Relaxed structures from a DFT study of interstitial C at the coincidence interface of C54 TiSi2(001) with Ta-terminated WC-type TaN(0001)

They can include metastable forms and reference structures, such as a clean host or a free molecule. Learned potentials proposed many of the starting structures, and made any amorphous part.

A slab (CN57Si84Ta76Ti42), relaxed in r2SCAN with the first 59 atoms held:
260
Lattice="11.873 4.1324 0 2.3153 12.3972 0 0 0 34.83" pbc="T T F"
N 11.844 4.145 13.745
N 8.96 4.377 13.738
N 6.085 4.59 13.733
N 10.556 6.762 13.746
N 7.686 6.989 13.722
N 4.837 7.207 13.717
N 1.982 7.398 13.747
N 12.201 9.172 13.735
N 6.466 9.595 13.705
N 3.54 9.807 13.711
N 9.671 14.342 13.713
N 4.454 2.196 13.775
N 1.575 2.393 13.783
N 3.201 4.788 13.755
N 9.325 9.377 13.777
N 10.945 11.767 13.788
N 8.063 11.978 13.762
N 5.159 12.203 13.761
N 12.563 14.166 13.763
Ta 7.452 3.585 15.12
Ta 4.952 8.907 15.101
Ta 4.6 3.892 15.247
Ta 1.677 4.059 15.21
Ta 11.893 5.793 15.221
Ta 8.993 6.063 15.205
Ta 6.201 6.26 15.228
Ta 3.402 6.442 15.21
Ta 10.73 8.451 15.205
Ta 7.803 8.623 15.22
Ta 2.095 9.028 15.248
Ta 12.369 10.837 15.216
Ta 6.556 11.261 15.179
Ta 3.634 11.432 15.209
Ta 11.091 13.462 15.218
Ta 8.157 13.649 15.183
Ta 2.965 1.464 15.34
Ta 9.436 11.041 15.331
Ta 12.641 15.888 15.252
Si 10.111 5.504 17.448
Si 2.297 7.098 17.423
Si 11.968 9.564 17.449
Si 7.32 9.838 17.435
Si 5.025 10.939 17.399
Si 9.688 13.972 17.405
Si 5.088 2.686 17.46
Si 5.08 5.472 17.479
Si 7.348 7.04 17.46
Si 12.4 7.008 17.458
Ti 7.539 4.386 17.619
Ti 4.884 8.118 17.614
Si 2.646 9.87 17.597
Si 12.076 15.005 17.581
Ti 2.792 4.176 17.679
Ti 9.619 8.371 17.657
Ti 11.904 12.332 17.666
Ti 2.766 12.532 17.655
Ti 7.364 12.45 17.655
Si 2.771 1.491 17.88
Si 9.625 11.016 17.877
Ta 2.973 1.469 6.51
Ta 7.47 3.642 6.503
Ta 4.588 3.86 6.507
Ta 1.707 4.078 6.51
Ta 11.966 5.819 6.509
Ta 9.086 6.036 6.504
Ta 6.204 6.253 6.501
Ta 3.323 6.47 6.504
Ta 10.701 8.429 6.508
Ta 7.821 8.647 6.503
Ta 4.939 8.864 6.5
Ta 2.058 9.081 6.504
Ta 12.316 10.82 6.508
Ta 9.436 11.039 6.509
Ta 6.555 11.258 6.506
Ta 3.674 11.475 6.505
Ta 11.05 13.43 6.507
Ta 8.169 13.648 6.508
Ta 12.666 15.823 6.506
N 4.471 2.192 7.983
N 1.591 2.411 7.985
N 11.849 4.152 7.981
N 8.969 4.368 7.977
N 6.086 4.585 7.976
N 3.206 4.802 7.981
N 10.585 6.762 7.981
N 7.704 6.979 7.975
N 4.822 7.195 7.974
N 1.941 7.413 7.979
N 12.2 9.153 7.983
N 9.32 9.373 7.981
N 6.439 9.59 7.975
N 3.556 9.807 7.976
N 10.934 11.763 7.983
N 8.055 11.981 7.982
N 5.172 12.2 7.981
N 12.549 14.155 7.979
N 9.668 14.371 7.98
Ta 2.971 1.469 9.411
Ta 7.468 3.642 9.397
Ta 4.586 3.858 9.404
Ta 1.707 4.077 9.408
Ta 11.964 5.819 9.407
Ta 9.084 6.036 9.399
Ta 6.204 6.253 9.395
Ta 3.322 6.469 9.399
Ta 10.7 8.429 9.405
Ta 7.821 8.647 9.398
Ta 4.939 8.864 9.392
Ta 2.058 9.08 9.4
Ta 12.316 10.82 9.406
Ta 9.436 11.039 9.409
Ta 6.554 11.258 9.401
Ta 3.672 11.475 9.401
Ta 11.05 13.429 9.404
Ta 8.168 13.647 9.404
Ta 12.665 15.823 9.402
N 4.823 7.195 10.845
N 6.442 9.592 10.847
N 3.555 9.808 10.849
N 4.466 2.191 10.867
N 1.59 2.409 10.869
N 11.846 4.152 10.86
N 8.968 4.368 10.852
N 6.084 4.584 10.852
N 3.205 4.799 10.859
N 10.582 6.762 10.859
N 7.703 6.98 10.851
N 1.944 7.412 10.858
N 12.2 9.154 10.862
N 9.322 9.376 10.861
N 10.935 11.761 10.865
N 8.057 11.98 10.861
N 5.171 12.204 10.863
N 12.551 14.155 10.859
N 9.668 14.368 10.854
Ta 2.965 1.468 12.334
Ta 7.467 3.639 12.291
Ta 4.583 3.855 12.313
Ta 1.704 4.075 12.317
Ta 11.957 5.819 12.316
Ta 9.082 6.037 12.303
Ta 6.2 6.252 12.294
Ta 3.327 6.464 12.304
Ta 10.699 8.433 12.312
Ta 7.825 8.654 12.299
Ta 4.942 8.866 12.281
Ta 2.059 9.081 12.308
Ta 12.321 10.821 12.314
Ta 9.443 11.039 12.332
Ta 6.557 11.261 12.303
Ta 3.67 11.477 12.304
Ta 11.054 13.424 12.311
Ta 8.168 13.643 12.307
Ta 12.662 15.821 12.311
Ti 3.795 6.252 19.619
Ti 8.616 6.257 19.617
Si 8.68 3.509 19.703
Si 6.187 4.848 19.685
Si 10.973 4.837 19.719
Si 1.406 4.878 19.699
Si 11.002 7.627 19.674
Si 6.232 7.659 19.692
Si 3.723 8.988 19.706
Ti 6.154 10.377 19.699
Si 13.295 11.803 19.728
Ti 8.562 14.518 19.71
Ti 1.461 2.147 19.801
Si 3.916 3.477 19.778
Si 8.487 9.025 19.777
Ti 10.945 10.356 19.802
Si 3.85 11.777 19.792
Si 8.531 11.787 19.833
Si 6.19 13.102 19.831
Si 10.861 13.118 19.806
Ti 13.295 14.516 19.778
Si 6.273 3.531 21.849
Si 3.79 4.882 21.837
Si 8.557 4.878 21.824
Ti 6.197 6.253 21.833
Si 3.85 7.625 21.833
Si 8.619 7.627 21.84
Si 1.452 0.721 21.889
Ti 3.855 2.125 21.91
Si 1.5 3.55 21.893
Ti 1.429 6.258 21.874
Ti 10.966 6.257 21.855
Si 6.128 8.972 21.856
Si 10.902 8.957 21.905
Ti 3.796 10.357 21.879
Ti 8.55 10.37 21.924
Si 6.2 11.741 21.903
Si 10.948 11.775 21.909
Si 8.518 13.147 21.907
Si 13.263 13.126 21.891
Ti 10.928 14.536 21.882
Si 13.316 15.912 21.882
Si 7.434 5.585 23.945
Si 0.302 1.447 23.98
Si 2.609 2.797 24.012
Si 7.369 2.794 23.974
Ti 5.024 4.192 23.977
Ti 9.771 4.19 23.997
Si 2.681 5.577 23.984
Si 4.978 6.934 23.995
Si 9.745 6.933 24.024
Ti 2.627 8.31 23.989
Ti 7.387 8.314 23.981
Ti 12.151 8.322 24.028
Si 5.03 9.694 24.018
Si 9.803 9.686 24.032
Si 2.567 11.054 23.973
Si 7.323 11.054 24.023
Si 12.09 11.073 24.026
Ti 4.973 12.443 24.009
Ti 9.723 12.445 24.028
Si 7.382 13.836 24.026
Si 12.127 13.829 24.037
Si 2.716 1.444 26.135
Si 4.97 2.806 26.125
Ti 2.67 4.212 26.146
Ti 7.423 4.209 26.081
Si 5.11 5.562 26.126
Si 2.642 6.937 26.111
Si 7.437 6.909 26.099
Si 12.192 6.883 26.143
Si 2.559 9.719 26.109
Si 7.364 9.687 26.122
Si 4.895 11.069 26.149
Ti 2.582 12.429 26.092
Si 9.684 13.882 26.144
Si 9.863 5.561 26.152
Ti 5.001 8.313 26.203
Ti 9.802 8.313 26.234
Si 12.174 9.705 26.15
Si 9.699 11.057 26.152
Ti 7.332 12.422 26.167
Ti 12.074 12.45 26.233
Si 12.014 15.21 26.157
Ti 3.936 6.317 28.217
Si 6.413 7.455 28.238
Si 3.597 9.176 28.246
Ti 6.073 10.312 28.229
Ti 10.944 10.383 28.241
Ti 1.691 2.185 28.322
Si 8.428 3.501 28.319
Si 3.974 3.704 28.301
Si 6.281 4.806 28.322
Si 11.124 4.871 28.324
Si 1.382 4.966 28.278
Ti 8.673 6.215 28.263
Si 11.217 7.528 28.279
Si 1.657 7.571 28.254
Si 8.355 9.058 28.265
Si 8.644 11.666 28.281
Si 3.712 11.83 28.339
Si 6.01 12.935 28.307
Si 10.665 13.251 28.284
Ti 8.3 14.451 28.314
Ti 13.2 14.545 28.266
C 3.85 2.122 29.162

A slab (CN57Si84Ta76Ti42), relaxed in r2SCAN with the first 59 atoms held:
260
Lattice="11.873 4.1324 0 2.3153 12.3972 0 0 0 34.83" pbc="T T F"
N 11.844 4.145 13.745
N 8.96 4.377 13.738
N 6.085 4.59 13.733
N 10.556 6.762 13.746
N 7.686 6.989 13.722
N 4.837 7.207 13.717
N 1.982 7.398 13.747
N 12.201 9.172 13.735
N 6.466 9.595 13.705
N 3.54 9.807 13.711
N 9.671 14.342 13.713
N 4.454 2.196 13.775
N 1.575 2.393 13.783
N 3.201 4.788 13.755
N 9.325 9.377 13.777
N 10.945 11.767 13.788
N 8.063 11.978 13.762
N 5.159 12.203 13.761
N 12.563 14.166 13.763
Ta 7.452 3.585 15.12
Ta 4.952 8.907 15.101
Ta 4.6 3.892 15.247
Ta 1.677 4.059 15.21
Ta 11.893 5.793 15.221
Ta 8.993 6.063 15.205
Ta 6.201 6.26 15.228
Ta 3.402 6.442 15.21
Ta 10.73 8.451 15.205
Ta 7.803 8.623 15.22
Ta 2.095 9.028 15.248
Ta 12.369 10.837 15.216
Ta 6.556 11.261 15.179
Ta 3.634 11.432 15.209
Ta 11.091 13.462 15.218
Ta 8.157 13.649 15.183
Ta 2.965 1.464 15.34
Ta 9.436 11.041 15.331
Ta 12.641 15.888 15.252
Si 10.111 5.504 17.448
Si 2.297 7.098 17.423
Si 11.968 9.564 17.449
Si 7.32 9.838 17.435
Si 5.025 10.939 17.399
Si 9.688 13.972 17.405
Si 5.088 2.686 17.46
Si 5.08 5.472 17.479
Si 7.348 7.04 17.46
Si 12.4 7.008 17.458
Ti 7.539 4.386 17.619
Ti 4.884 8.118 17.614
Si 2.646 9.87 17.597
Si 12.076 15.005 17.581
Ti 2.792 4.176 17.679
Ti 9.619 8.371 17.657
Ti 11.904 12.332 17.666
Ti 2.766 12.532 17.655
Ti 7.364 12.45 17.655
Si 2.771 1.491 17.88
Si 9.625 11.016 17.877
Ta 2.973 1.469 6.51
Ta 7.47 3.642 6.503
Ta 4.588 3.86 6.507
Ta 1.707 4.078 6.51
Ta 11.966 5.819 6.509
Ta 9.086 6.036 6.504
Ta 6.204 6.253 6.501
Ta 3.323 6.47 6.504
Ta 10.701 8.429 6.508
Ta 7.821 8.647 6.503
Ta 4.939 8.864 6.5
Ta 2.058 9.081 6.504
Ta 12.316 10.82 6.508
Ta 9.436 11.039 6.509
Ta 6.555 11.258 6.506
Ta 3.674 11.475 6.505
Ta 11.05 13.43 6.507
Ta 8.169 13.648 6.508
Ta 12.666 15.823 6.506
N 4.471 2.192 7.983
N 1.591 2.411 7.985
N 11.849 4.152 7.981
N 8.969 4.368 7.977
N 6.086 4.585 7.976
N 3.206 4.802 7.981
N 10.585 6.762 7.981
N 7.704 6.979 7.975
N 4.822 7.195 7.973
N 1.941 7.413 7.979
N 12.2 9.153 7.983
N 9.32 9.373 7.981
N 6.439 9.59 7.975
N 3.556 9.807 7.976
N 10.934 11.763 7.983
N 8.055 11.981 7.982
N 5.172 12.2 7.981
N 12.549 14.155 7.979
N 9.668 14.371 7.98
Ta 2.971 1.469 9.411
Ta 7.468 3.642 9.397
Ta 4.586 3.859 9.404
Ta 1.706 4.077 9.408
Ta 11.964 5.819 9.407
Ta 9.084 6.036 9.399
Ta 6.204 6.253 9.395
Ta 3.322 6.469 9.399
Ta 10.7 8.429 9.405
Ta 7.821 8.647 9.398
Ta 4.939 8.864 9.392
Ta 2.058 9.08 9.4
Ta 12.316 10.82 9.406
Ta 9.436 11.039 9.409
Ta 6.554 11.258 9.401
Ta 3.672 11.475 9.401
Ta 11.05 13.429 9.404
Ta 8.168 13.647 9.404
Ta 12.665 15.823 9.402
N 4.823 7.195 10.845
N 6.442 9.592 10.847
N 3.555 9.808 10.849
N 4.466 2.191 10.867
N 1.59 2.409 10.869
N 11.846 4.152 10.86
N 8.968 4.368 10.852
N 6.084 4.584 10.852
N 3.205 4.799 10.859
N 10.582 6.762 10.859
N 7.703 6.98 10.851
N 1.944 7.412 10.858
N 12.2 9.154 10.862
N 9.322 9.376 10.861
N 10.935 11.761 10.864
N 8.057 11.98 10.861
N 5.171 12.204 10.863
N 12.551 14.155 10.859
N 9.668 14.368 10.854
Ta 2.965 1.468 12.334
Ta 7.467 3.639 12.291
Ta 4.583 3.856 12.313
Ta 1.704 4.075 12.317
Ta 11.957 5.819 12.316
Ta 9.082 6.037 12.303
Ta 6.2 6.252 12.294
Ta 3.327 6.464 12.304
Ta 10.699 8.433 12.312
Ta 7.825 8.654 12.299
Ta 4.942 8.866 12.281
Ta 2.059 9.081 12.308
Ta 12.321 10.821 12.314
Ta 9.443 11.039 12.332
Ta 6.557 11.261 12.303
Ta 3.67 11.477 12.304
Ta 11.054 13.424 12.311
Ta 8.168 13.643 12.307
Ta 12.662 15.821 12.311
Ti 3.792 6.249 19.622
Ti 8.612 6.255 19.62
Si 8.683 3.511 19.708
Si 6.182 4.844 19.688
Si 10.97 4.838 19.721
Si 1.403 4.874 19.695
Si 10.999 7.625 19.683
Si 6.227 7.655 19.69
Si 3.725 8.989 19.701
Ti 6.154 10.379 19.698
Si 13.292 11.802 19.725
Ti 8.564 14.523 19.709
Ti 1.46 2.146 19.805
Si 3.918 3.477 19.784
Si 8.49 9.027 19.772
Ti 10.944 10.353 19.796
Si 3.855 11.783 19.789
Si 8.531 11.795 19.83
Si 6.194 13.11 19.834
Si 10.865 13.125 19.803
Ti 13.3 14.519 19.777
Si 8.547 4.875 21.832
Ti 6.2 6.246 21.834
Si 3.845 7.624 21.827
Si 8.608 7.629 21.837
Si 6.13 8.969 21.841
Si 1.448 0.724 21.901
Ti 3.848 2.129 21.927
Si 1.506 3.543 21.909
Si 6.269 3.532 21.864
Si 3.786 4.877 21.851
Ti 1.437 6.247 21.866
Ti 10.971 6.249 21.865
Si 10.903 8.953 21.892
Ti 3.787 10.365 21.871
Ti 8.548 10.373 21.913
Si 6.194 11.744 21.901
Si 10.946 11.774 21.887
Si 13.267 13.121 21.881
Si 8.511 13.158 21.904
Ti 10.915 14.545 21.887
Si 13.321 15.911 21.888
Si 4.963 6.905 23.949
Si 0.313 1.444 24.014
Si 2.604 2.814 24.047
Si 7.36 2.8 24.032
Ti 5.018 4.173 24.002
Ti 9.769 4.197 23.993
Si 2.657 5.549 24.026
Si 7.421 5.577 23.994
Si 9.721 6.931 23.982
Ti 2.622 8.304 23.992
Ti 7.369 8.308 23.98
Ti 12.126 8.317 24.027
Si 5.021 9.703 23.96
Si 9.793 9.7 24.025
Si 2.577 11.069 24.009
Si 7.34 11.068 24.016
Si 12.087 11.053 23.985
Ti 4.991 12.461 24.015
Ti 9.738 12.453 23.997
Si 7.396 13.844 24.024
Si 12.141 13.843 23.981
Si 5.005 5.574 26.11
Si 9.77 5.597 26.111
Si 2.56 6.94 26.139
Si 7.3 6.937 26.129
Ti 4.975 8.309 26.073
Si 2.673 9.693 26.131
Si 7.374 9.705 26.121
Si 12.068 9.736 26.148
Si 4.966 11.028 26.104
Si 9.692 11.054 26.13
Ti 12.127 12.449 26.106
Si 9.81 13.829 26.142
Si 12.117 15.188 26.111
Si 2.705 1.422 26.157
Si 5.098 2.78 26.172
Ti 7.422 4.213 26.2
Si 12.1 6.945 26.152
Ti 9.718 8.29 26.167
Ti 2.602 12.456 26.196
Ti 7.359 12.451 26.161
Ti 2.636 4.177 26.266
Ti 1.486 2.158 28.226
Ti 3.74 6.193 28.244
Ti 8.511 6.269 28.238
Si 3.977 11.736 28.223
Ti 13.403 14.584 28.245
Si 4.095 3.323 28.311
Si 8.789 3.402 28.251
Si 6.035 4.99 28.254
Si 10.79 5.013 28.251
Si 1.222 5.06 28.283
Si 1.495 7.746 28.296
Si 6.077 7.67 28.29
Si 11.08 7.657 28.288
Si 3.818 8.88 28.275
Si 8.399 8.996 28.256
Ti 6.135 10.34 28.271
Ti 10.863 10.577 28.317
Si 8.485 11.566 28.259
Si 6.055 13.138 28.309
Si 11.13 13.238 28.311
Ti 8.672 14.263 28.329
C 9.745 12.469 29.187

A slab (CN57Si84Ta76Ti42), relaxed in r2SCAN with the first 59 atoms held:
260
Lattice="11.873 4.1324 0 2.3153 12.3972 0 0 0 34.83" pbc="T T F"
N 11.844 4.145 13.745
N 8.96 4.377 13.738
N 6.085 4.59 13.733
N 10.556 6.762 13.746
N 7.686 6.989 13.722
N 4.837 7.207 13.717
N 1.982 7.398 13.747
N 12.201 9.172 13.735
N 6.466 9.595 13.705
N 3.54 9.807 13.711
N 9.671 14.342 13.713
N 4.454 2.196 13.775
N 1.575 2.393 13.783
N 3.201 4.788 13.755
N 9.325 9.377 13.777
N 10.945 11.767 13.788
N 8.063 11.978 13.762
N 5.159 12.203 13.761
N 12.563 14.166 13.763
Ta 7.452 3.585 15.12
Ta 4.952 8.907 15.101
Ta 4.6 3.892 15.247
Ta 1.677 4.059 15.21
Ta 11.893 5.793 15.221
Ta 8.993 6.063 15.205
Ta 6.201 6.26 15.228
Ta 3.402 6.442 15.21
Ta 10.73 8.451 15.205
Ta 7.803 8.623 15.22
Ta 2.095 9.028 15.248
Ta 12.369 10.837 15.216
Ta 6.556 11.261 15.179
Ta 3.634 11.432 15.209
Ta 11.091 13.462 15.218
Ta 8.157 13.649 15.183
Ta 2.965 1.464 15.34
Ta 9.436 11.041 15.331
Ta 12.641 15.888 15.252
Si 10.111 5.504 17.448
Si 2.297 7.098 17.423
Si 11.968 9.564 17.449
Si 7.32 9.838 17.435
Si 5.025 10.939 17.399
Si 9.688 13.972 17.405
Si 5.088 2.686 17.46
Si 5.08 5.472 17.479
Si 7.348 7.04 17.46
Si 12.4 7.008 17.458
Ti 7.539 4.386 17.619
Ti 4.884 8.118 17.614
Si 2.646 9.87 17.597
Si 12.076 15.005 17.581
Ti 2.792 4.176 17.679
Ti 9.619 8.371 17.657
Ti 11.904 12.332 17.666
Ti 2.766 12.532 17.655
Ti 7.364 12.45 17.655
Si 2.771 1.491 17.88
Si 9.625 11.016 17.877
Ta 2.973 1.469 6.51
Ta 7.47 3.642 6.503
Ta 4.588 3.86 6.507
Ta 1.707 4.078 6.51
Ta 11.966 5.819 6.509
Ta 9.086 6.036 6.504
Ta 6.204 6.253 6.501
Ta 3.323 6.47 6.504
Ta 10.701 8.429 6.508
Ta 7.821 8.647 6.503
Ta 4.939 8.864 6.5
Ta 2.058 9.081 6.504
Ta 12.316 10.82 6.508
Ta 9.436 11.039 6.509
Ta 6.555 11.258 6.506
Ta 3.674 11.475 6.506
Ta 11.05 13.43 6.507
Ta 8.169 13.648 6.508
Ta 12.666 15.823 6.506
N 4.471 2.192 7.983
N 1.591 2.411 7.985
N 11.849 4.152 7.981
N 8.969 4.368 7.977
N 6.086 4.585 7.976
N 3.206 4.802 7.981
N 10.585 6.762 7.981
N 7.704 6.979 7.975
N 4.822 7.195 7.974
N 1.941 7.413 7.979
N 12.2 9.153 7.983
N 9.32 9.373 7.981
N 6.439 9.59 7.975
N 3.556 9.807 7.976
N 10.934 11.763 7.983
N 8.055 11.981 7.982
N 5.172 12.2 7.981
N 12.549 14.155 7.979
N 9.668 14.371 7.98
Ta 2.971 1.469 9.411
Ta 7.468 3.642 9.397
Ta 4.586 3.858 9.404
Ta 1.707 4.077 9.408
Ta 11.964 5.819 9.407
Ta 9.084 6.036 9.399
Ta 6.204 6.253 9.395
Ta 3.322 6.469 9.399
Ta 10.7 8.429 9.405
Ta 7.821 8.647 9.398
Ta 4.939 8.864 9.392
Ta 2.058 9.08 9.4
Ta 12.316 10.82 9.406
Ta 9.436 11.039 9.409
Ta 6.554 11.258 9.401
Ta 3.672 11.475 9.402
Ta 11.05 13.429 9.404
Ta 8.168 13.647 9.404
Ta 12.665 15.823 9.402
N 4.823 7.195 10.845
N 6.442 9.592 10.847
N 3.555 9.808 10.849
N 4.466 2.191 10.867
N 1.59 2.409 10.869
N 11.846 4.152 10.86
N 8.968 4.368 10.852
N 6.084 4.584 10.852
N 3.205 4.799 10.859
N 10.582 6.762 10.859
N 7.703 6.98 10.851
N 1.944 7.412 10.858
N 12.2 9.154 10.862
N 9.322 9.376 10.861
N 10.935 11.761 10.864
N 8.057 11.98 10.861
N 5.171 12.204 10.863
N 12.551 14.155 10.859
N 9.668 14.368 10.854
Ta 2.965 1.468 12.334
Ta 7.467 3.639 12.291
Ta 4.583 3.855 12.313
Ta 1.704 4.075 12.317
Ta 11.957 5.819 12.316
Ta 9.082 6.037 12.303
Ta 6.2 6.252 12.294
Ta 3.327 6.464 12.304
Ta 10.699 8.433 12.312
Ta 7.825 8.654 12.299
Ta 4.942 8.866 12.281
Ta 2.059 9.081 12.308
Ta 12.321 10.821 12.314
Ta 9.443 11.039 12.332
Ta 6.557 11.261 12.303
Ta 3.67 11.477 12.304
Ta 11.054 13.424 12.311
Ta 8.168 13.643 12.307
Ta 12.662 15.821 12.311
Ti 3.794 6.252 19.624
Ti 8.616 6.257 19.616
Si 8.684 3.511 19.703
Si 10.973 4.837 19.72
Si 1.405 4.877 19.7
Si 6.185 4.851 19.689
Si 11.002 7.627 19.677
Si 6.232 7.658 19.697
Si 3.722 8.986 19.706
Ti 6.153 10.377 19.7
Si 13.295 11.8 19.728
Ti 8.564 14.522 19.71
Ti 1.464 2.147 19.804
Si 3.917 3.481 19.78
Si 8.487 9.025 19.773
Ti 10.943 10.355 19.799
Si 3.851 11.778 19.792
Si 8.529 11.792 19.83
Si 6.193 13.106 19.832
Si 10.861 13.12 19.803
Ti 13.297 14.515 19.776
Si 8.551 4.88 21.825
Ti 6.196 6.252 21.846
Si 3.847 7.626 21.842
Si 8.614 7.628 21.839
Si 1.458 0.722 21.895
Ti 3.849 2.131 21.915
Si 1.509 3.545 21.902
Si 6.269 3.535 21.855
Si 3.791 4.881 21.851
Ti 1.434 6.251 21.875
Ti 10.969 6.255 21.856
Si 6.123 8.972 21.858
Si 10.898 8.957 21.899
Ti 3.799 10.356 21.88
Ti 8.549 10.37 21.913
Si 6.193 11.743 21.902
Si 10.949 11.776 21.897
Si 13.27 13.119 21.884
Si 8.514 13.152 21.902
Ti 10.923 14.541 21.878
Si 13.324 15.912 21.877
Si 0.314 1.454 23.977
Si 7.37 2.799 23.996
Ti 5.031 4.192 23.995
Ti 9.779 4.196 23.984
Si 2.675 5.56 24.009
Si 7.438 5.582 23.97
Si 4.969 6.94 23.994
Si 9.733 6.936 24.009
Ti 2.616 8.307 24.003
Ti 7.379 8.316 23.981
Ti 12.141 8.318 24.018
Si 5.018 9.697 24.034
Si 9.794 9.695 24.035
Si 2.578 11.06 23.979
Si 7.325 11.051 24
Si 12.083 11.056 24.005
Ti 4.98 12.449 24.023
Ti 9.728 12.445 24.012
Si 7.38 13.842 24.005
Si 12.138 13.835 24
Si 2.62 2.805 24.052
Si 5.075 2.765 26.139
Ti 7.429 4.213 26.136
Si 5.066 5.574 26.123
Si 9.863 5.557 26.132
Si 2.584 6.933 26.131
Si 7.392 6.935 26.104
Si 12.204 6.907 26.126
Si 2.567 9.743 26.132
Si 7.317 9.715 26.118
Si 12.115 9.701 26.133
Ti 7.338 12.43 26.113
Ti 2.622 12.467 26.094
Si 9.789 13.844 26.129
Si 12.043 15.198 26.117
Si 2.749 1.431 26.179
Ti 2.685 4.191 26.235
Ti 4.958 8.312 26.221
Ti 9.759 8.312 26.218
Si 4.896 11.069 26.172
Si 9.649 11.073 26.158
Ti 12.087 12.429 26.15
Ti 3.829 6.256 28.22
Ti 8.687 6.316 28.216
Si 6.406 7.569 28.25
Ti 10.83 10.319 28.24
Ti 1.554 2.079 28.286
Si 4.1 3.401 28.278
Si 8.735 3.705 28.295
Si 11.035 4.803 28.33
Si 1.239 4.934 28.269
Si 6.134 4.969 28.261
Si 1.528 7.541 28.266
Si 11.169 7.457 28.256
Si 3.551 9.113 28.275
Si 8.349 9.17 28.252
Ti 6.087 10.414 28.278
Si 3.619 11.756 28.333
Si 10.773 12.938 28.3
Si 6.33 13.141 28.345
Ti 13.057 14.449 28.308
Ti 8.77 14.588 28.315
Si 8.477 11.831 28.352
C 10.919 14.521 29.157
